Relaxed structures from a DFT study of Hf on Ir's site at the antiphase boundary on (110) in IrAl (Pm-3m)

They can include metastable forms and reference structures, such as a clean host or a free molecule. Learned potentials proposed many of the starting structures, and made any amorphous part.

A guest at one site (Al66HfIr65), relaxed in r2SCAN:
132
Lattice="0 8.4674 0 -8.9811 0 0 -1.4968 0.7234 23.4705" pbc="T T T"
Ir -8.978 1.728 0.925
Ir -5.985 1.728 0.925
Ir -2.991 1.729 0.925
Al -7.482 3.846 0.931
Al -4.489 3.846 0.929
Al -1.492 3.846 0.929
Ir -8.978 5.964 0.926
Ir -5.985 5.963 0.926
Ir -2.991 5.962 0.924
Al -7.482 8.079 0.933
Al -4.487 8.079 0.934
Al -1.494 8.079 0.933
Al -7.482 1.721 3.049
Al -4.489 1.719 3.048
Al -1.493 1.719 3.047
Ir -8.979 3.839 3.027
Ir -5.984 3.838 3.027
Ir -2.992 3.839 3.025
Al -4.488 5.956 3.048
Al -1.494 5.956 3.048
Ir -8.978 8.071 3.033
Ir -5.987 8.072 3.032
Ir -2.991 8.071 3.03
Al -7.482 5.954 3.051
Ir -8.98 1.714 5.131
Ir -5.984 1.714 5.132
Ir -2.992 1.706 5.129
Ir -8.981 5.943 5.138
Ir -5.984 5.943 5.137
Ir -2.992 5.949 5.135
Al -7.482 3.827 5.16
Al -4.476 3.827 5.154
Al -1.508 3.827 5.153
Al -7.483 8.064 5.173
Al -4.494 8.062 5.169
Al -1.489 8.062 5.17
Ir -9.001 3.798 7.213
Ir -5.965 3.8 7.214
Ir -2.992 3.807 7.229
Ir -2.993 8.047 7.234
Ir -8.979 8.062 7.242
Ir -5.985 8.061 7.242
Al -7.482 1.691 7.304
Al -4.479 1.697 7.297
Al -1.503 1.696 7.298
Al -7.484 5.946 7.287
Al -4.479 5.932 7.303
Al -1.506 5.933 7.303
Al -7.486 3.852 9.235
Ir -2.99 1.599 9.348
Ir -8.991 5.859 9.325
Ir -5.982 5.855 9.325
Ir -8.968 1.628 9.413
Ir -5.989 1.621 9.411
Ir -2.997 5.783 9.368
Al -4.45 7.955 9.424
Al -1.533 7.958 9.422
Al -4.507 3.738 9.458
Al -1.478 3.743 9.457
Al -7.483 7.994 9.456
Al -2.988 0.481 11.645
Hf -7.476 2.423 11.567
Al -2.989 4.599 11.661
Al -9.021 4.782 11.661
Al -5.935 4.783 11.666
Al -9.138 8.745 11.661
Al -5.818 8.742 11.659
Ir -4.624 2.592 11.775
Ir -1.354 2.595 11.771
Ir -7.477 6.841 11.751
Ir -4.415 6.795 11.77
Ir -1.557 6.797 11.768
Ir -7.478 0.45 13.79
Al -2.988 2.497 13.761
Ir -7.478 4.576 13.824
Al -8.969 6.729 13.802
Al -5.989 6.729 13.803
Al -2.988 6.721 13.839
Al -9.022 2.511 13.899
Al -5.936 2.511 13.902
Ir -4.474 4.61 13.872
Ir -1.501 4.61 13.871
Ir -4.47 8.847 13.881
Ir -1.507 8.848 13.88
Al -8.967 4.608 15.927
Al -5.992 4.608 15.928
Al -2.988 4.601 15.941
Al -8.965 8.831 15.925
Al -5.992 8.831 15.926
Ir -7.479 2.48 15.98
Ir -4.476 2.482 15.988
Ir -1.501 2.482 15.987
Ir -7.48 6.728 15.96
Ir -4.492 6.716 15.967
Ir -1.485 6.716 15.967
Al -2.989 8.831 15.952
Al -8.979 2.473 18.064
Al -5.981 2.473 18.064
Al -2.989 2.474 18.074
Ir -7.479 4.588 18.071
Ir -4.487 4.593 18.074
Ir -1.49 4.593 18.074
Al -8.973 6.709 18.057
Al -5.986 6.709 18.056
Al -2.989 6.707 18.056
Ir -7.479 8.828 18.076
Ir -4.488 8.821 18.076
Ir -1.49 8.821 18.076
Ir -7.48 2.467 20.185
Ir -4.486 2.466 20.183
Ir -1.492 2.466 20.183
Al -8.977 4.583 20.173
Al -5.984 4.583 20.173
Al -2.989 4.585 20.173
Ir -7.48 6.698 20.178
Ir -4.487 6.699 20.18
Ir -1.492 6.699 20.179
Al -8.976 8.817 20.174
Al -5.984 8.817 20.174
Al -2.989 8.815 20.173
Al -8.978 2.459 22.29
Al -5.984 2.459 22.29
Al -2.99 2.459 22.29
Ir -7.481 4.577 22.288
Ir -4.487 4.576 22.287
Ir -1.493 4.576 22.288
Al -8.978 6.693 22.288
Al -5.984 6.693 22.288
Al -2.989 6.693 22.288
Ir -7.48 8.808 22.289
Ir -4.487 8.81 22.288
Ir -1.493 8.809 22.288

A guest at one site (Al66HfIr65), relaxed in r2SCAN:
132
Lattice="0 8.4674 0 -8.9811 0 0 -1.4968 0.7234 23.4705" pbc="T T T"
Ir -8.978 1.729 0.928
Ir -5.984 1.73 0.929
Ir -2.99 1.73 0.927
Al -7.482 3.846 0.938
Al -4.487 3.846 0.938
Al -1.494 3.846 0.937
Ir -8.978 5.963 0.929
Ir -5.984 5.963 0.929
Ir -2.991 5.963 0.93
Al -7.481 8.079 0.937
Al -4.487 8.079 0.937
Al -1.494 8.079 0.937
Al -4.487 1.722 3.049
Al -1.494 1.722 3.049
Ir -8.979 3.839 3.03
Ir -5.985 3.84 3.03
Ir -2.991 3.839 3.031
Ir -8.978 8.073 3.029
Ir -5.985 8.073 3.028
Ir -2.991 8.074 3.029
Al -7.482 1.723 3.05
Al -7.482 5.955 3.053
Al -4.488 5.955 3.054
Al -1.494 5.955 3.054
Ir -8.98 1.713 5.128
Ir -5.983 1.713 5.127
Ir -2.991 1.713 5.13
Ir -8.978 5.945 5.132
Ir -5.986 5.945 5.132
Ir -2.991 5.945 5.133
Al -7.482 3.831 5.169
Al -4.488 3.831 5.17
Al -1.494 3.831 5.17
Al -7.482 8.06 5.163
Al -4.49 8.06 5.162
Al -1.492 8.06 5.162
Ir -8.978 3.816 7.227
Ir -5.986 3.816 7.227
Ir -2.991 3.815 7.23
Ir -8.98 8.04 7.22
Ir -5.985 8.04 7.22
Ir -2.992 8.041 7.217
Al -7.482 1.698 7.271
Al -4.478 1.701 7.288
Al -1.505 1.701 7.289
Al -7.483 5.931 7.312
Al -4.493 5.927 7.303
Al -1.49 5.928 7.303
Ir -8.979 1.616 9.293
Ir -5.984 1.613 9.294
Ir -2.993 1.584 9.344
Ir -2.992 5.818 9.35
Al -7.482 3.742 9.433
Al -4.488 3.741 9.433
Al -1.495 3.742 9.434
Ir -8.983 5.829 9.366
Ir -5.983 5.828 9.365
Al -7.482 7.973 9.418
Al -4.466 7.962 9.388
Al -1.516 7.964 9.386
Al -9.118 0.477 11.456
Al -5.841 0.475 11.461
Al -8.975 4.669 11.644
Al -5.984 4.668 11.645
Al -2.989 4.701 11.634
Al -2.989 0.449 11.659
Ir -4.459 2.621 11.738
Ir -1.516 2.624 11.74
Ir -4.499 6.844 11.735
Ir -1.479 6.847 11.733
Ir -7.479 2.502 11.833
Ir -7.48 6.91 11.856
Hf -7.484 8.822 13.663
Al -2.989 2.443 13.798
Al -9.062 2.598 13.814
Al -5.897 2.594 13.812
Al -9.075 6.605 13.835
Al -5.885 6.607 13.836
Al -2.989 6.762 13.784
Ir -7.479 4.617 13.861
Ir -4.446 4.609 13.876
Ir -1.533 4.61 13.876
Ir -4.554 8.838 13.885
Ir -1.42 8.839 13.884
Ir -7.479 2.446 15.943
Al -2.988 8.827 15.925
Ir -4.475 2.479 15.984
Ir -1.502 2.479 15.984
Al -8.965 4.593 15.953
Al -5.993 4.593 15.953
Al -2.989 4.591 15.964
Ir -7.478 6.745 15.951
Ir -4.468 6.704 15.99
Ir -1.508 6.704 15.991
Al -9.008 8.828 16.011
Al -5.952 8.828 16.008
Al -8.968 2.474 18.06
Al -5.991 2.474 18.06
Al -2.989 2.47 18.073
Ir -7.48 4.587 18.088
Ir -4.488 4.584 18.085
Ir -1.49 4.583 18.086
Al -8.97 6.698 18.063
Al -5.989 6.698 18.063
Al -2.989 6.699 18.079
Ir -7.479 8.818 18.096
Ir -4.48 8.818 18.094
Ir -1.498 8.818 18.094
Ir -7.48 2.46 20.19
Ir -4.488 2.464 20.189
Ir -1.492 2.463 20.188
Al -8.975 4.58 20.185
Al -5.985 4.58 20.184
Al -2.989 4.579 20.183
Ir -7.48 6.699 20.193
Ir -4.488 6.694 20.19
Ir -1.492 6.694 20.19
Al -8.978 8.813 20.187
Al -5.982 8.813 20.187
Al -2.99 8.813 20.193
Al -8.978 2.458 22.295
Al -5.984 2.458 22.295
Al -2.99 2.459 22.294
Ir -7.481 4.574 22.295
Ir -4.488 4.575 22.295
Ir -1.493 4.575 22.295
Al -8.977 6.691 22.296
Al -5.984 6.691 22.297
Al -2.99 6.69 22.296
Ir -7.481 8.809 22.297
Ir -4.487 8.808 22.296
Ir -1.494 8.808 22.295

A guest at one site (Al66HfIr65), relaxed in r2SCAN:
132
Lattice="0 8.4674 0 -8.9811 0 0 -1.4968 0.7234 23.4705" pbc="T T T"
Ir -8.978 1.729 0.937
Ir -5.984 1.73 0.937
Ir -2.99 1.729 0.936
Al -7.481 3.845 0.944
Al -4.487 3.845 0.945
Al -1.494 3.846 0.943
Ir -8.978 5.963 0.936
Ir -5.984 5.962 0.937
Ir -2.991 5.963 0.936
Al -7.481 8.079 0.946
Al -4.488 8.079 0.946
Al -1.494 8.078 0.945
Ir -8.978 3.841 3.036
Ir -5.985 3.842 3.037
Ir -2.991 3.841 3.035
Ir -8.978 8.075 3.037
Ir -5.985 8.075 3.037
Ir -2.991 8.075 3.037
Al -7.481 1.724 3.061
Al -4.488 1.724 3.061
Al -1.494 1.724 3.06
Al -7.482 5.957 3.06
Al -4.488 5.957 3.06
Al -1.494 5.957 3.059
Ir -8.978 1.716 5.137
Ir -5.985 1.716 5.137
Ir -2.991 1.718 5.137
Ir -8.978 5.949 5.138
Ir -5.985 5.95 5.138
Ir -2.991 5.949 5.136
Al -7.481 3.832 5.174
Al -4.489 3.832 5.173
Al -1.493 3.832 5.173
Al -7.482 8.065 5.176
Al -4.487 8.065 5.176
Al -1.494 8.065 5.176
Ir -8.977 3.814 7.231
Ir -5.986 3.814 7.231
Ir -2.991 3.816 7.229
Ir -8.978 8.049 7.232
Ir -5.985 8.049 7.232
Ir -2.991 8.049 7.228
Al -7.481 1.7 7.304
Al -4.489 1.701 7.304
Al -1.494 1.701 7.303
Al -7.482 5.937 7.307
Al -4.488 5.939 7.302
Al -1.494 5.939 7.302
Ir -8.974 1.586 9.345
Ir -5.99 1.586 9.345
Ir -2.992 1.579 9.344
Ir -8.983 5.827 9.344
Ir -5.98 5.826 9.345
Ir -2.991 5.836 9.341
Al -7.482 3.749 9.425
Al -4.483 3.753 9.409
Al -1.499 3.754 9.408
Al -7.482 7.97 9.433
Al -4.492 7.976 9.431
Al -1.491 7.977 9.432
Al -8.969 0.448 11.632
Al -5.991 0.447 11.632
Al -2.99 0.432 11.629
Al -8.976 4.693 11.631
Al -5.983 4.692 11.632
Al -2.99 4.72 11.618
Ir -7.479 2.618 11.699
Ir -4.429 2.62 11.671
Ir -1.547 2.622 11.671
Ir -4.501 6.846 11.732
Ir -1.477 6.847 11.734
Ir -7.481 6.828 11.751
Al -9.099 2.499 13.615
Al -5.861 2.499 13.615
Al -2.99 2.491 13.796
Ir -4.469 4.625 13.842
Ir -1.511 4.626 13.842
Al -8.965 6.726 13.776
Al -5.995 6.725 13.774
Al -2.99 6.732 13.76
Ir -7.48 0.443 13.946
Ir -7.481 4.549 13.931
Ir -4.476 8.841 13.853
Ir -1.504 8.842 13.854
Hf -7.48 2.458 15.808
Al -2.99 4.543 15.928
Al -9.057 4.693 15.947
Al -5.903 4.692 15.947
Al -2.989 8.865 15.931
Ir -4.553 2.469 15.977
Ir -1.425 2.471 15.975
Ir -7.48 6.707 15.964
Ir -4.448 6.702 15.97
Ir -1.531 6.702 15.97
Al -9.067 8.71 15.96
Al -5.893 8.711 15.96
Al -2.989 2.463 18.046
Al -9.013 2.463 18.133
Al -5.947 2.463 18.133
Ir -7.479 4.553 18.055
Ir -4.473 4.583 18.092
Ir -1.505 4.583 18.092
Al -8.966 6.696 18.077
Al -5.993 6.696 18.077
Al -2.989 6.693 18.08
Ir -7.479 8.843 18.058
Ir -4.469 8.805 18.097
Ir -1.508 8.805 18.097
Ir -7.48 2.457 20.209
Ir -4.479 2.457 20.204
Ir -1.5 2.457 20.204
Al -8.97 4.579 20.182
Al -5.991 4.579 20.182
Al -2.989 4.577 20.194
Ir -7.48 6.693 20.197
Ir -4.488 6.69 20.194
Ir -1.49 6.69 20.194
Al -8.97 8.804 20.184
Al -5.99 8.804 20.185
Al -2.989 8.804 20.199
Al -8.978 2.455 22.307
Al -5.983 2.455 22.307
Al -2.99 2.455 22.313
Ir -7.481 4.571 22.302
Ir -4.488 4.573 22.3
Ir -1.492 4.573 22.3
Al -8.976 6.689 22.304
Al -5.985 6.689 22.304
Al -2.99 6.688 22.303
Ir -7.481 8.807 22.305
Ir -4.488 8.804 22.302
Ir -1.492 8.804 22.302

A guest at one site (Al66HfIr65), relaxed in r2SCAN:
132
Lattice="0 8.4674 0 -8.9811 0 0 -1.4968 0.7234 23.4705" pbc="T T T"
Al -7.473 3.853 0.947
Al -4.494 3.854 0.948
Ir -8.975 5.964 0.944
Ir -5.984 5.965 0.95
Ir -2.992 5.964 0.944
Al -7.473 8.074 0.948
Al -4.494 8.074 0.949
Ir -8.991 1.73 0.964
Ir -5.984 1.731 0.962
Ir -2.976 1.73 0.964
Al -1.493 3.854 0.96
Al -1.493 8.074 0.96
Al -7.482 1.726 3.08
Al -4.487 1.726 3.081
Al -1.494 1.726 3.091
Ir -8.977 3.845 3.05
Ir -5.984 3.843 3.051
Ir -2.992 3.845 3.05
Al -7.48 5.96 3.074
Al -4.488 5.96 3.074
Al -1.494 5.959 3.073
Ir -8.977 8.076 3.05
Ir -5.984 8.079 3.052
Ir -2.991 8.076 3.051
Ir -8.978 1.718 5.156
Ir -5.985 1.719 5.155
Ir -2.991 1.718 5.156
Al -7.481 3.835 5.19
Al -4.488 3.835 5.19
Al -1.494 3.836 5.19
Ir -8.978 5.952 5.152
Ir -5.985 5.952 5.153
Ir -2.992 5.952 5.153
Al -7.481 8.068 5.191
Al -4.488 8.068 5.191
Al -1.494 8.066 5.19
Ir -8.978 3.817 7.247
Ir -5.985 3.818 7.247
Ir -2.991 3.817 7.247
Ir -8.978 8.05 7.247
Ir -5.985 8.05 7.247
Ir -2.991 8.051 7.247
Al -7.481 1.705 7.322
Al -4.488 1.705 7.321
Al -1.495 1.705 7.321
Al -7.481 5.939 7.321
Al -4.488 5.939 7.32
Al -1.494 5.939 7.32
Ir -8.981 1.587 9.361
Ir -5.984 1.586 9.361
Ir -2.991 1.586 9.362
Al -7.482 3.743 9.443
Al -4.489 3.744 9.443
Al -1.494 3.745 9.442
Ir -8.977 5.822 9.362
Ir -5.985 5.822 9.362
Ir -2.992 5.821 9.362
Al -7.482 7.978 9.445
Al -4.488 7.976 9.446
Al -1.494 7.977 9.446
Al -8.976 0.449 11.642
Al -5.983 0.447 11.643
Al -2.99 0.448 11.643
Al -8.975 4.684 11.643
Al -5.984 4.684 11.643
Al -2.989 4.684 11.644
Ir -7.48 2.603 11.723
Ir -4.49 2.606 11.721
Ir -1.49 2.607 11.721
Ir -7.48 6.841 11.728
Ir -4.485 6.838 11.728
Ir -1.491 6.839 11.729
Al -2.99 2.487 13.746
Al -8.977 2.487 13.76
Al -5.983 2.487 13.761
Ir -7.48 4.606 13.841
Ir -4.488 4.61 13.842
Ir -1.491 4.611 13.842
Al -8.975 6.72 13.769
Al -5.985 6.72 13.768
Al -2.989 6.721 13.77
Ir -7.48 8.844 13.843
Ir -4.488 8.84 13.842
Ir -1.491 8.841 13.842
Ir -7.48 2.472 15.924
Ir -4.468 2.472 15.917
Ir -1.511 2.472 15.916
Al -8.97 4.597 15.906
Al -5.99 4.597 15.906
Al -2.99 4.599 15.896
Ir -7.48 6.704 15.94
Ir -4.489 6.706 15.943
Ir -1.49 6.706 15.943
Al -8.97 8.816 15.907
Al -5.99 8.816 15.908
Al -2.99 8.814 15.896
Al -9.054 2.464 17.921
Al -5.907 2.464 17.923
Ir -4.472 4.589 18.045
Ir -1.508 4.59 18.044
Al -8.962 6.698 18.021
Al -5.999 6.697 18.021
Al -2.99 6.698 18.02
Ir -4.473 8.805 18.046
Ir -1.508 8.805 18.046
Al -2.99 2.464 18.051
Ir -7.481 4.539 18.096
Ir -7.481 8.849 18.1
Hf -7.48 2.457 20.151
Ir -4.545 2.456 20.178
Ir -1.434 2.458 20.175
Al -2.99 4.533 20.167
Al -9.052 4.676 20.171
Al -5.908 4.675 20.171
Ir -7.48 6.691 20.176
Ir -4.453 6.692 20.176
Ir -1.526 6.692 20.175
Al -9.052 8.708 20.171
Al -5.908 8.708 20.171
Al -2.989 8.851 20.168
Al -2.989 2.456 22.28
Ir -7.479 4.543 22.266
Ir -4.472 4.582 22.309
Ir -1.507 4.581 22.308
Al -8.963 6.69 22.312
Al -5.998 6.69 22.312
Al -2.99 6.689 22.312
Ir -7.48 8.841 22.267
Ir -4.472 8.797 22.309
Ir -1.507 8.798 22.309
Al -9.043 2.457 22.398
Al -5.917 2.457 22.399

A guest at one site (Al66HfIr65), relaxed in r2SCAN:
132
Lattice="0 8.4674 0 -8.9811 0 0 -1.4968 0.7234 23.4705" pbc="T T T"
Ir -8.991 1.739 0.949
Ir -5.983 1.7 0.904
Ir -2.975 1.739 0.949
Ir -8.992 5.955 0.949
Ir -5.983 6 0.906
Ir -2.975 5.955 0.95
Al -1.493 8.08 0.928
Al -7.465 3.847 0.96
Al -4.502 3.847 0.96
Al -1.493 3.847 0.96
Al -7.55 8.081 1.051
Al -4.416 8.081 1.052
Al -7.473 1.732 3.07
Al -4.494 1.732 3.07
Al -1.493 1.733 3.081
Ir -8.975 3.843 3.052
Ir -5.984 3.843 3.058
Ir -2.992 3.843 3.052
Al -7.473 5.952 3.071
Al -4.494 5.952 3.072
Al -1.493 5.951 3.082
Ir -8.993 8.076 3.074
Ir -5.984 8.077 3.071
Ir -2.975 8.076 3.074
Ir -8.977 1.718 5.158
Ir -5.984 1.715 5.159
Ir -2.992 1.718 5.159
Al -7.48 3.833 5.198
Al -4.488 3.833 5.197
Al -1.494 3.832 5.196
Ir -8.977 5.949 5.159
Ir -2.991 5.949 5.159
Ir -5.984 5.953 5.16
Al -7.481 8.066 5.204
Al -4.487 8.066 5.204
Al -1.493 8.066 5.216
Al -7.481 1.704 7.327
Al -4.488 1.704 7.327
Al -1.494 1.705 7.326
Ir -8.978 3.815 7.253
Ir -5.984 3.815 7.254
Ir -2.991 3.815 7.254
Al -7.48 5.936 7.327
Al -4.488 5.937 7.326
Al -1.494 5.935 7.327
Ir -8.977 8.049 7.258
Ir -2.991 8.049 7.258
Ir -5.984 8.05 7.258
Ir -8.979 1.587 9.368
Ir -5.984 1.587 9.369
Ir -2.992 1.585 9.369
Ir -8.977 5.82 9.368
Ir -5.984 5.818 9.368
Ir -2.991 5.818 9.369
Al -7.482 3.742 9.452
Al -4.488 3.742 9.452
Al -1.494 3.742 9.451
Al -7.48 7.976 9.453
Al -4.489 7.975 9.454
Al -1.494 7.976 9.453
Al -8.976 0.449 11.648
Al -5.984 0.448 11.648
Al -2.99 0.448 11.648
Al -8.977 4.683 11.65
Al -5.983 4.682 11.65
Ir -7.481 2.606 11.734
Ir -4.487 2.605 11.733
Ir -1.492 2.606 11.733
Al -2.989 4.682 11.65
Ir -7.48 6.837 11.732
Ir -4.486 6.838 11.733
Ir -1.492 6.839 11.733
Al -8.976 2.488 13.775
Al -5.985 2.488 13.775
Al -2.99 2.489 13.775
Ir -7.48 4.61 13.848
Ir -4.487 4.609 13.848
Ir -1.492 4.609 13.848
Al -8.976 6.721 13.775
Al -5.984 6.72 13.775
Al -2.989 6.719 13.775
Ir -7.48 8.841 13.844
Ir -4.487 8.843 13.844
Ir -1.492 8.843 13.844
Ir -7.48 2.471 15.942
Ir -4.488 2.475 15.943
Ir -1.492 2.476 15.943
Al -8.976 4.591 15.904
Al -5.985 4.591 15.904
Al -2.99 4.592 15.906
Ir -7.48 6.709 15.943
Ir -4.488 6.706 15.943
Ir -1.492 6.706 15.943
Al -8.977 8.826 15.897
Al -5.983 8.826 15.897
Al -2.99 8.826 15.886
Al -8.971 2.472 18.03
Al -5.991 2.472 18.031
Al -2.99 2.474 18.02
Ir -7.481 4.581 18.044
Ir -4.489 4.582 18.05
Ir -1.491 4.582 18.05
Al -8.97 6.692 18.031
Al -5.991 6.692 18.032
Al -2.99 6.692 18.02
Ir -7.481 8.815 18.031
Ir -4.472 8.815 18.028
Ir -1.509 8.816 18.027
Al -9.048 8.811 20.049
Al -8.962 4.577 20.142
Al -5.999 4.577 20.142
Al -2.99 4.578 20.142
Al -5.914 8.811 20.051
Ir -7.482 2.424 20.196
Ir -4.473 2.469 20.152
Ir -1.508 2.47 20.152
Ir -7.482 6.724 20.197
Ir -4.473 6.685 20.153
Ir -1.508 6.685 20.153
Al -2.991 8.811 20.174
Al -2.991 2.416 22.286
Al -9.05 2.556 22.286
Al -5.911 2.556 22.286
Ir -7.481 4.574 22.286
Ir -4.455 4.574 22.286
Ir -1.526 4.574 22.286
Al -9.05 6.592 22.286
Al -5.911 6.591 22.286
Al -2.99 6.732 22.286
Hf -7.481 8.808 22.286
Ir -4.544 8.807 22.288
Ir -1.437 8.809 22.285
